Relaxed structures: KMnCl3

Hydrostatic pressure was applied to KMnCl3. The atoms and the lattice relaxed at each pressure.

KMnCl3 (Pm-3m), at 1 GPa, spin-polarized, relaxed in HSE06:
{"group": "Pm-3m", "cell": {"a": 4.994}, "sites": [["Cl", "3c", 0, 0.5, 0.5], ["K", "1a", 0, 0, 0], ["Mn", "1b", 0.5, 0.5, 0.5]]}

KMnCl3 (Pm-3m), at 1 GPa, spin-polarized, relaxed in PBEsol:
{"group": "Pm-3m", "cell": {"a": 4.88}, "sites": [["Cl", "3c", 0, 0.5, 0.5], ["K", "1a", 0, 0, 0], ["Mn", "1b", 0.5, 0.5, 0.5]]}

KMnCl3 (Pm-3m), at 1 GPa, spin-polarized, relaxed in r2SCAN:
{"group": "Pm-3m", "cell": {"a": 4.956}, "sites": [["Cl", "3c", 0, 0.5, 0.5], ["K", "1a", 0, 0, 0], ["Mn", "1b", 0.5, 0.5, 0.5]]}

KMnCl3 (Pm-3m), at 2 GPa, spin-polarized, relaxed in HSE06:
{"group": "Pm-3m", "cell": {"a": 4.954}, "sites": [["Cl", "3c", 0, 0.5, 0.5], ["K", "1a", 0, 0, 0], ["Mn", "1b", 0.5, 0.5, 0.5]]}

KMnCl3 (Pm-3m), at 2 GPa, spin-polarized, relaxed in PBEsol:
{"group": "Pm-3m", "cell": {"a": 4.843}, "sites": [["Cl", "3c", 0, 0.5, 0.5], ["K", "1a", 0, 0, 0], ["Mn", "1b", 0.5, 0.5, 0.5]]}

KMnCl3 (Pm-3m), at 2 GPa, spin-polarized, relaxed in r2SCAN:
{"group": "Pm-3m", "cell": {"a": 4.918}, "sites": [["Cl", "3c", 0, 0.5, 0.5], ["K", "1a", 0, 0, 0], ["Mn", "1b", 0.5, 0.5, 0.5]]}

KMnCl3 (Pm-3m), at 4 GPa, spin-polarized, relaxed in HSE06:
{"group": "Pm-3m", "cell": {"a": 4.884}, "sites": [["Cl", "3c", 0, 0.5, 0.5], ["K", "1a", 0, 0, 0], ["Mn", "1b", 0.5, 0.5, 0.5]]}

KMnCl3 (Pm-3m), at 4 GPa, spin-polarized, relaxed in PBEsol:
{"group": "Pm-3m", "cell": {"a": 4.778}, "sites": [["Cl", "3c", 0, 0.5, 0.5], ["K", "1a", 0, 0, 0], ["Mn", "1b", 0.5, 0.5, 0.5]]}

KMnCl3 (Pm-3m), at 4 GPa, spin-polarized, relaxed in r2SCAN:
{"group": "Pm-3m", "cell": {"a": 4.852}, "sites": [["Cl", "3c", 0, 0.5, 0.5], ["K", "1a", 0, 0, 0], ["Mn", "1b", 0.5, 0.5, 0.5]]}
